Relaxed crystal structures

LiZnAsO4·H2O (Pna21), relaxed in r2SCAN:
{"group": "Pna2_1", "cell": {"a": 11.029, "b": 8.222, "c": 5.098}, "sites": [["Li", "4a", 0.1826, 0.1739, 0], ["Zn", "4a", 0.1222, 0.3688, 0.4991], ["H", "4a", 0.0169, 0.9611, 0.3432], ["H", "4a", 0.0351, 0.8315, 0.5679], ["As", "4a", 0.1674, 0.5829, 0.9945], ["O", "4a", 0.0182, 0.0838, 1.0026], ["O", "4a", 0.0418, 0.6842, 0.9033], ["O", "4a", 0.164, 0.3925, 0.8669], ["O", "4a", 0.183, 0.5667, 0.3238], ["O", "4a", 0.2114, 0.1804, 0.3694]]}

ZnCN2 (R3m), relaxed in r2SCAN:
{"group": "R3m", "cell": {"a": 3.338, "c": 15.228}, "sites": [["Zn", "3a", 0, 0, 0], ["N", "3a", 0, 0, 0.1247], ["C", "3a", 0, 0, 0.2016], ["N", "3a", 0, 0, 0.2862]]}

Mg2ZnWN4 (I-42m), relaxed in r2SCAN:
{"group": "I-42m", "cell": {"a": 4.646, "c": 9.359}, "sites": [["W", "2a", 0, 0, 0], ["Zn", "2b", 0, 0, 0.5], ["Mg", "4d", 0, 0.5, 0.25], ["N", "8i", 0.2319, 0.2319, 0.1158]]}

Zn2BeWN4 (Pc), relaxed in r2SCAN:
{"group": "Pn", "cell": {"a": 6.352, "b": 5.416, "c": 5.112, "beta": 90.39}, "sites": [["W", "2a", 0, 0.8262, 0], ["Zn", "2a", 0.4988, 0.8276, -0.0002], ["Be", "2a", 0.2492, 0.3287, -0.0002], ["Zn", "2a", 0.7519, 0.3399, -0.0005], ["N", "2a", 0.2356, 0.6408, 0.8984], ["N", "2a", 0.7631, 0.6839, 0.8458], ["N", "2a", 0.0241, 0.1578, 0.8975], ["N", "2a", 0.476, 0.1887, 0.8624]]}

ZnBe2WN4 (Pc), relaxed in r2SCAN:
{"group": "Pn", "cell": {"a": 6.103, "b": 5.281, "c": 4.909, "beta": 90.46}, "sites": [["W", "2a", 0, 0.839, 0], ["Be", "2a", 0.4981, 0.8242, 0.003], ["Be", "2a", 0.2486, 0.3259, 0.0019], ["Zn", "2a", 0.7492, 0.3415, 0.0017], ["N", "2a", 0.2556, 0.6514, 0.915], ["N", "2a", 0.7414, 0.6972, 0.8629], ["N", "2a", 0.022, 0.166, 0.8633], ["N", "2a", 0.4765, 0.1473, 0.8771]]}

Mg2ZnWN4 (Pmn21), relaxed in r2SCAN:
{"group": "Pmn2_1", "cell": {"a": 6.627, "b": 5.777, "c": 5.279}, "sites": [["Mg", "4b", 0.2485, 0.3306, 0.995], ["Zn", "2a", 0.5, 0.8356, 0.9986], ["W", "2a", 0, 0.8334, 0.0011], ["N", "4b", 0.234, 0.6784, 0.893], ["N", "2a", 0, 0.1386, 0.8863], ["N", "2a", 0.5, 0.1657, 0.8522]]}

Mg2ZnWN4 (Pmn21), relaxed in PBEsol:
{"group": "Pmn2_1", "cell": {"a": 6.616, "b": 5.772, "c": 5.27}, "sites": [["Mg", "4b", 0.2486, 0.3302, 0.995], ["Zn", "2a", 0.5, 0.835, 0.9986], ["W", "2a", 0, 0.8338, 0.0009], ["N", "4b", 0.2351, 0.6787, 0.8939], ["N", "2a", 0, 0.1387, 0.8843], ["N", "2a", 0.5, 0.1632, 0.8528]]}
